Relaxed structures from a DFT study of interstitial B at the 90° Shockley partial in Si (Fd-3m)

They can include metastable forms and reference structures, such as a clean host or a free molecule. Learned potentials proposed many of the starting structures, and made any amorphous part.

The defect in the dipole's cell (BSi576, net moment 1 μB), relaxed in r2SCAN:
577
Lattice="18.8433 -18.9121 -0.0004 21.0148 18.9121 -0.0003 0 0 15.3992" pbc="T T T"
Si 16.454 -12.99 0.036
Si 23.081 -12.994 0.044
Si 18.669 -12.204 0.034
Si 25.253 -12.162 0.041
Si 11.924 -9.857 0.024
Si 7.475 -6.66 0.044
Si 9.704 -5.789 0.042
Si 30.715 3.326 0.04
Si 30.714 5.761 0.029
Si 32.942 6.653 0.034
Si 26.255 9.052 0.003
Si 28.495 9.852 0.027
Si 15.155 12.192 0.011
Si 21.753 12.211 0.026
Si 17.335 13.007 0.019
Si 23.969 12.997 0.039
Si 21.009 -16.153 0.089
Si 16.552 -15.351 0.069
Si 9.695 -3.373 0.063
Si 5.068 -2.749 0.098
Si 37.93 -0.391 0.147
Si 35.351 2.761 0.072
Si 8.65 2.899 0.128
Si 4.341 3.566 0.096
Si 17.236 15.359 0.054
Si 23.871 15.357 0.076
Si 19.414 16.165 0.069
Si 4.743 -0.393 0.249
Si 2.486 0.402 0.173
Si 35.657 0.402 0.175
Si 9.097 0.621 0.528
B 30.742 -0.267 1.231
Si 11.363 0.631 1.427
Si 28.853 -0.557 1.737
Si 15.741 -0.395 1.702
Si 13.145 -3.474 1.826
Si 28.621 -2.9 1.846
Si 15.445 -2.741 1.828
Si 22.348 -0.388 1.823
Si 18.002 0.396 1.774
Si 24.581 0.412 1.818
Si 18.283 2.745 1.827
Si 11.777 2.913 1.787
Si 20.519 3.549 1.847
Si 13.992 3.599 1.809
Si 14.053 5.938 1.847
Si 15.286 -9.845 1.924
Si 21.941 -9.847 1.923
Si 28.519 -9.796 1.876
Si 17.518 -9.06 1.917
Si 24.137 -9.041 1.918
Si 30.731 -6.791 1.88
Si 17.548 -6.696 1.882
Si 24.15 -6.699 1.887
Si 13.081 -5.855 1.878
Si 19.779 -5.906 1.881
Si 26.355 -5.931 1.871
Si 32.879 -5.905 1.913
Si 26.409 -3.594 1.853
Si 19.88 -3.546 1.85
Si 32.794 -3.543 1.936
Si 22.11 -2.741 1.855
Si 24.948 2.752 1.865
Si 27.251 3.488 1.877
Si 20.63 5.908 1.876
Si 27.33 5.864 1.905
Si 29.596 6.612 1.949
Si 16.258 6.709 1.866
Si 22.864 6.698 1.889
Si 9.687 6.8 1.867
Si 16.277 9.055 1.895
Si 22.898 9.061 1.917
Si 11.904 9.807 1.876
Si 25.13 9.845 1.931
Si 18.475 9.857 1.91
Si 18.436 12.213 1.94
Si 17.694 -16.143 1.999
Si 19.892 -15.35 2.004
Si 13.078 -13.027 1.965
Si 19.785 -12.995 1.964
Si 15.309 -12.218 1.955
Si 21.983 -12.2 1.962
Si 10.811 -9.03 1.951
Si 10.825 -6.624 1.955
Si 6.319 -5.889 1.973
Si 6.247 -3.516 2.009
Si 34.961 -2.746 1.976
Si 8.467 -2.649 2.023
Si 31.92 2.653 2.02
Si 5.443 2.769 2.029
Si 34.159 3.51 1.989
Si 7.57 3.662 2.04
Si 7.509 5.993 1.971
Si 29.61 9.022 1.951
Si 25.107 12.215 1.959
Si 20.636 13.003 1.953
Si 20.531 15.36 1.987
Si 22.73 16.15 2.005
Si 1.408 -0.402 2.084
Si 34.504 -0.417 2.083
Si 39.01 0.409 2.063
Si 5.816 0.422 2.194
Si 8.093 -0.311 2.384
Si 32.182 0.306 2.415
Si 12.377 -0.303 3.423
Si 14.671 0.407 3.603
Si 12.024 -2.645 3.742
Si 19.057 -0.399 3.721
Si 25.642 -0.4 3.726
Si 27.888 0.332 3.668
Si 14.998 2.752 3.727
Si 10.775 3.761 3.738
Si 18.632 -9.845 3.847
Si 25.223 -9.824 3.847
Si 14.163 -9.051 3.845
Si 20.846 -9.052 3.843
Si 27.42 -9.049 3.804
Si 14.192 -6.669 3.808
Si 20.872 -6.695 3.81
Si 27.418 -6.73 3.796
Si 29.636 -6.051 3.794
Si 16.445 -5.903 3.802
Si 23.084 -5.893 3.809
Si 29.635 -3.745 3.778
Si 16.541 -3.54 3.762
Si 23.178 -3.539 3.782
Si 18.8 -2.752 3.772
Si 25.395 -2.751 3.774
Si 21.301 0.412 3.752
Si 28.355 2.664 3.806
Si 21.597 2.761 3.778
Si 17.22 3.54 3.755
Si 23.858 3.553 3.793
Si 17.324 5.898 3.787
Si 23.966 5.914 3.817
Si 10.781 6.066 3.779
Si 13 6.741 3.778
Si 19.539 6.698 3.803
Si 26.221 6.68 3.832
Si 13.001 9.061 3.799
Si 19.571 9.058 3.83
Si 21.787 9.848 3.845
Si 15.188 9.862 3.811
Si 15.147 12.206 3.83
Si 21.013 -16.151 3.933
Si 16.549 -15.353 3.914
Si 16.451 -12.993 3.883
Si 23.085 -12.991 3.892
Si 18.667 -12.205 3.882
Si 25.257 -12.157 3.89
Si 11.925 -9.853 3.875
Si 7.475 -6.658 3.892
Si 9.704 -5.788 3.891
Si 9.696 -3.372 3.912
Si 31.754 -2.848 3.935
Si 5.07 -2.75 3.943
Si 35.347 2.755 3.918
Si 30.702 3.374 3.918
Si 4.345 3.569 3.942
Si 30.707 5.791 3.895
Si 32.941 6.658 3.888
Si 26.253 9.058 3.856
Si 28.494 9.854 3.875
Si 21.755 12.209 3.872
Si 17.331 13.01 3.863
Si 23.971 12.994 3.887
Si 17.225 15.363 3.897
Si 23.874 15.355 3.921
Si 19.407 16.164 3.909
Si 37.908 -0.393 3.971
Si 2.498 0.405 4.005
Si 35.624 0.391 3.99
Si 8.65 2.899 3.977
Si 4.751 -0.393 4.089
Si 31.299 -0.588 4.43
Si 9.096 0.621 4.377
Si 11.361 0.631 5.276
Si 29.05 -0.608 5.419
Si 15.739 -0.394 5.56
Si 18 0.397 5.641
Si 11.777 2.913 5.637
Si 28.52 -9.795 5.725
Si 30.736 -6.784 5.722
Si 17.554 -6.691 5.732
Si 24.158 -6.694 5.736
Si 13.081 -5.852 5.728
Si 19.786 -5.9 5.732
Si 26.363 -5.926 5.718
Si 26.421 -3.589 5.697
Si 13.144 -3.472 5.677
Si 19.89 -3.541 5.701
Si 28.634 -2.9 5.684
Si 15.443 -2.739 5.681
Si 22.123 -2.736 5.706
Si 22.381 -0.384 5.675
Si 24.629 0.411 5.668
Si 18.283 2.746 5.682
Si 24.96 2.756 5.717
Si 27.26 3.499 5.734
Si 13.991 3.599 5.66
Si 20.519 3.55 5.706
Si 14.053 5.938 5.699
Si 20.63 5.91 5.729
Si 16.256 6.714 5.709
Si 22.864 6.699 5.747
Si 9.687 6.801 5.716
Si 16.275 9.061 5.732
Si 11.903 9.812 5.722
Si 17.703 -16.14 5.84
Si 19.898 -15.347 5.848
Si 13.093 -13.013 5.814
Si 19.79 -12.992 5.811
Si 15.32 -12.207 5.804
Si 21.986 -12.197 5.81
Si 15.293 -9.836 5.773
Si 21.945 -9.843 5.772
Si 17.524 -9.053 5.767
Si 10.812 -9.023 5.801
Si 24.141 -9.037 5.767
Si 10.825 -6.619 5.805
Si 32.916 -5.978 5.781
Si 6.319 -5.888 5.822
Si 32.861 -3.648 5.82
Si 34.991 -2.757 5.842
Si 34.184 3.527 5.838
Si 27.331 5.874 5.76
Si 7.509 5.994 5.82
Si 29.591 6.638 5.807
Si 29.607 9.039 5.804
Si 22.898 9.062 5.77
Si 25.13 9.844 5.786
Si 18.476 9.856 5.755
Si 18.439 12.209 5.78
Si 25.108 12.215 5.81
Si 20.638 13.002 5.797
Si 20.534 15.358 5.826
Si 22.733 16.15 5.846
Si 6.247 -3.515 5.856
Si 8.467 -2.649 5.872
Si 1.425 -0.4 5.909
Si 39.036 0.412 5.871
Si 31.96 2.664 5.861
Si 5.442 2.769 5.878
Si 7.57 3.663 5.888
Si 34.635 -0.408 5.981
Si 5.816 0.423 6.04
Si 8.092 -0.311 6.233
Si 32.361 0.331 6.217
Si 12.369 -0.302 7.274
Si 28.083 0.313 7.434
Si 25.775 -0.393 7.537
Si 14.659 0.408 7.454
Si 27.424 -6.727 7.644
Si 29.643 -6.05 7.64
Si 29.652 -3.747 7.618
Si 16.547 -3.536 7.612
Si 23.201 -3.526 7.629
Si 18.807 -2.747 7.622
Si 25.424 -2.735 7.617
Si 12.021 -2.644 7.592
Si 19.084 -0.397 7.577
Si 21.345 0.408 7.612
Si 28.408 2.665 7.638
Si 14.994 2.752 7.578
Si 21.609 2.76 7.632
Si 17.215 3.545 7.603
Si 10.773 3.76 7.588
Si 17.321 5.902 7.632
Si 10.779 6.065 7.629
Si 12.997 6.746 7.628
Si 12.999 9.067 7.649
Si 16.468 -12.979 7.731
Si 23.086 -12.99 7.741
Si 18.681 -12.194 7.73
Si 25.257 -12.156 7.739
Si 11.932 -9.842 7.724
Si 18.642 -9.835 7.696
Si 25.225 -9.822 7.696
Si 14.17 -9.043 7.694
Si 20.856 -9.044 7.692
Si 27.422 -9.047 7.653
Si 7.472 -6.653 7.745
Si 14.196 -6.663 7.658
Si 20.884 -6.686 7.659
Si 16.45 -5.898 7.651
Si 23.098 -5.882 7.657
Si 9.703 -5.786 7.742
Si 30.738 3.405 7.746
Si 23.873 3.545 7.651
Si 30.722 5.814 7.736
Si 23.971 5.909 7.672
Si 19.536 6.702 7.653
Si 26.226 6.672 7.692
Si 32.956 6.674 7.735
Si 19.57 9.059 7.678
Si 26.255 9.055 7.712
Si 15.2 9.832 7.669
Si 21.785 9.851 7.695
Si 28.492 9.862 7.729
Si 15.176 12.163 7.695
Si 21.754 12.211 7.72
Si 17.35 12.995 7.714
Si 23.97 12.998 7.736
Si 17.258 15.345 7.748
Si 21.013 -16.15 7.782
Si 16.576 -15.338 7.761
Si 9.693 -3.371 7.763
Si 31.792 -2.898 7.76
Si 5.07 -2.749 7.792
Si 38.022 -0.39 7.811
Si 2.495 0.405 7.849
Si 35.799 0.422 7.818
Si 35.385 2.769 7.761
Si 8.647 2.899 7.827
Si 4.344 3.57 7.792
Si 23.874 15.358 7.768
Si 19.435 16.158 7.76
Si 4.747 -0.392 7.935
Si 31.36 -0.622 8.138
Si 9.089 0.62 8.229
Si 11.355 0.63 9.127
Si 29.17 -0.605 9.282
Si 15.735 -0.393 9.404
Si 26.443 -3.573 9.543
Si 13.144 -3.471 9.526
Si 19.9 -3.535 9.548
Si 28.663 -2.883 9.527
Si 15.443 -2.738 9.528
Si 22.464 -0.387 9.523
Si 17.994 0.401 9.479
Si 24.761 0.388 9.519
Si 18.28 2.751 9.528
Si 11.774 2.912 9.487
Si 13.987 3.599 9.509
Si 14.051 5.938 9.548
Si 15.302 -9.826 9.622
Si 21.95 -9.838 9.622
Si 28.519 -9.795 9.575
Si 17.532 -9.046 9.616
Si 24.146 -9.031 9.617
Si 30.734 -6.776 9.578
Si 17.561 -6.684 9.58
Si 24.168 -6.686 9.585
Si 32.926 -5.999 9.625
Si 13.082 -5.851 9.578
Si 19.793 -5.894 9.579
Si 26.374 -5.913 9.566
Si 22.137 -2.732 9.551
Si 24.994 2.742 9.567
Si 27.299 3.459 9.586
Si 20.517 3.554 9.551
Si 27.349 5.849 9.611
Si 20.627 5.913 9.577
Si 16.259 6.701 9.564
Si 22.861 6.702 9.594
Si 9.686 6.801 9.566
Si 16.284 9.042 9.59
Si 22.896 9.065 9.619
Si 11.901 9.818 9.575
Si 25.128 9.849 9.635
Si 18.479 9.85 9.608
Si 18.449 12.203 9.636
Si 17.712 -16.135 9.694
Si 19.905 -15.343 9.701
Si 13.114 -12.994 9.66
Si 19.795 -12.987 9.662
Si 15.336 -12.193 9.651
Si 21.99 -12.193 9.661
Si 10.815 -9.02 9.651
Si 10.825 -6.617 9.655
Si 6.316 -5.886 9.675
Si 32.878 -3.675 9.657
Si 6.243 -3.513 9.709
Si 35.009 -2.769 9.674
Si 8.464 -2.648 9.723
Si 34.788 -0.405 9.747
Si 39.073 0.42 9.74
Si 32.004 2.696 9.668
Si 5.439 2.769 9.729
Si 34.217 3.552 9.677
Si 7.567 3.662 9.739
Si 7.508 5.994 9.67
Si 29.6 6.64 9.652
Si 29.609 9.041 9.653
Si 25.104 12.219 9.661
Si 20.645 13 9.65
Si 20.548 15.355 9.682
Si 22.743 16.152 9.7
Si 1.448 -0.397 9.773
Si 32.58 0.386 9.769
Si 5.803 0.421 9.894
Si 8.083 -0.311 10.085
Si 12.369 -0.303 11.123
Si 14.661 0.408 11.302
Si 12.021 -2.645 11.442
Si 19.079 -0.396 11.404
Si 25.888 -0.409 11.434
Si 28.3 0.267 11.39
Si 21.337 0.408 11.421
Si 14.994 2.752 11.427
Si 10.771 3.76 11.438
Si 18.642 -9.835 11.546
Si 25.227 -9.819 11.546
Si 14.173 -9.04 11.543
Si 20.856 -9.044 11.542
Si 27.424 -9.04 11.502
Si 14.197 -6.661 11.507
Si 20.885 -6.685 11.508
Si 27.427 -6.717 11.495
Si 29.644 -6.017 11.495
Si 16.451 -5.897 11.5
Si 23.1 -5.882 11.505
Si 29.644 -3.703 11.488
Si 16.548 -3.535 11.459
Si 23.205 -3.524 11.475
Si 18.808 -2.747 11.465
Si 25.432 -2.737 11.466
Si 28.456 2.647 11.508
Si 21.61 2.76 11.47
Si 17.215 3.544 11.456
Si 23.874 3.545 11.483
Si 17.321 5.901 11.49
Si 23.972 5.908 11.513
Si 10.778 6.065 11.478
Si 12.996 6.744 11.478
Si 19.536 6.701 11.505
Si 26.228 6.672 11.528
Si 12.999 9.064 11.497
Si 19.57 9.059 11.534
Si 15.202 9.822 11.519
Si 21.785 9.852 11.548
Si 15.18 12.15 11.542
Si 21.011 -16.15 11.638
Si 16.575 -15.337 11.614
Si 16.468 -12.978 11.583
Si 23.086 -12.989 11.593
Si 18.681 -12.194 11.582
Si 25.258 -12.154 11.589
Si 11.935 -9.839 11.572
Si 7.473 -6.656 11.596
Si 9.703 -5.787 11.592
Si 9.692 -3.371 11.613
Si 31.805 -2.881 11.568
Si 5.068 -2.748 11.648
Si 31.635 -0.554 11.612
Si 35.384 2.772 11.613
Si 30.766 3.405 11.575
Si 4.344 3.57 11.645
Si 30.737 5.812 11.574
Si 32.965 6.678 11.582
Si 26.255 9.054 11.554
Si 28.494 9.857 11.58
Si 21.754 12.212 11.577
Si 17.35 12.993 11.563
Si 23.969 12.999 11.59
Si 17.264 15.344 11.592
Si 23.873 15.359 11.626
Si 19.438 16.16 11.609
Si 38.023 -0.387 11.665
Si 2.489 0.405 11.722
Si 35.802 0.423 11.672
Si 8.646 2.898 11.677
Si 4.743 -0.392 11.799
Si 9.088 0.62 12.078
Si 11.356 0.63 12.977
Si 15.74 -0.394 13.25
Si 22.41 -0.387 13.339
Si 18.002 0.397 13.32
Si 24.675 0.397 13.308
Si 11.774 2.912 13.337
Si 28.517 -9.795 13.424
Si 30.729 -6.777 13.423
Si 17.557 -6.687 13.43
Si 24.145 -6.709 13.436
Si 13.082 -5.854 13.428
Si 19.789 -5.898 13.427
Si 26.346 -5.948 13.421
Si 26.379 -3.62 13.402
Si 13.145 -3.473 13.375
Si 19.895 -3.539 13.394
Si 28.581 -2.952 13.416
Si 15.444 -2.74 13.377
Si 22.13 -2.736 13.395
Si 18.283 2.746 13.376
Si 24.977 2.743 13.403
Si 20.52 3.55 13.396
Si 27.281 3.473 13.413
Si 13.988 3.599 13.359
Si 14.051 5.938 13.398
Si 20.63 5.909 13.426
Si 27.342 5.855 13.447
Si 16.256 6.709 13.42
Si 22.864 6.699 13.44
Si 9.685 6.801 13.415
Si 11.899 9.817 13.421
Si 13.107 -12.996 13.512
Si 19.786 -12.995 13.514
Si 15.331 -12.197 13.503
Si 21.982 -12.202 13.512
Si 15.299 -9.829 13.473
Si 21.939 -9.85 13.472
Si 10.813 -9.026 13.5
Si 17.529 -9.049 13.466
Si 24.133 -9.048 13.467
Si 10.825 -6.621 13.505
Si 32.923 -6.005 13.461
Si 6.318 -5.888 13.526
Si 32.88 -3.682 13.472
Si 35.004 -2.774 13.514
Si 29.027 -0.672 13.473
Si 32.562 0.403 13.473
Si 31.989 2.702 13.51
Si 34.206 3.551 13.531
Si 7.508 5.994 13.521
Si 29.602 6.618 13.498
Si 29.611 9.027 13.502
Si 16.277 9.055 13.452
Si 22.898 9.062 13.468
Si 25.13 9.845 13.482
Si 18.476 9.855 13.461
Si 18.44 12.209 13.492
Si 25.106 12.217 13.51
Si 20.638 13.004 13.505
Si 20.535 15.361 13.54
Si 17.697 -16.141 13.551
Si 19.894 -15.35 13.555
Si 6.245 -3.515 13.561
Si 8.465 -2.649 13.574
Si 1.417 -0.399 13.641
Si 34.754 -0.415 13.582
Si 39.024 0.411 13.623
Si 5.44 2.769 13.581
Si 7.568 3.662 13.59
Si 22.733 16.153 13.557
Si 5.809 0.422 13.749
Si 8.088 -0.311 13.938
Si 31.046 -0.689 14.769
Si 12.373 -0.303 14.971
Si 14.666 0.407 15.149
Si 27.828 0.31 15.241
Si 27.406 -6.742 15.347
Si 16.446 -5.903 15.349
Si 29.607 -3.778 15.334
Si 16.545 -3.539 15.308
Si 23.17 -3.543 15.333
Si 31.73 -2.893 15.328
Si 18.805 -2.751 15.314
Si 25.383 -2.759 15.327
Si 12.023 -2.645 15.291
Si 19.074 -0.4 15.253
Si 25.6 -0.406 15.283
Si 21.329 0.407 15.27
Si 14.996 2.751 15.275
Si 21.605 2.758 15.319
Si 17.218 3.541 15.304
Si 23.868 3.544 15.329
Si 10.774 3.762 15.288
Si 17.323 5.898 15.338
Si 10.78 6.067 15.328
Si 12.998 6.746 15.327
Si 12.998 9.067 15.346
Si 18.633 -9.845 15.397
Si 25.218 -9.831 15.397
Si 14.164 -9.052 15.394
Si 20.846 -9.054 15.393
Si 27.414 -9.059 15.355
Si 14.192 -6.67 15.357
Si 20.87 -6.696 15.36
Si 29.626 -6.077 15.356
Si 23.081 -5.897 15.358
Si 28.352 2.637 15.351
Si 23.971 5.907 15.361
Si 19.538 6.7 15.353
Si 26.227 6.671 15.375
Si 19.57 9.059 15.383
Si 15.191 9.852 15.379
Si 21.785 9.85 15.395
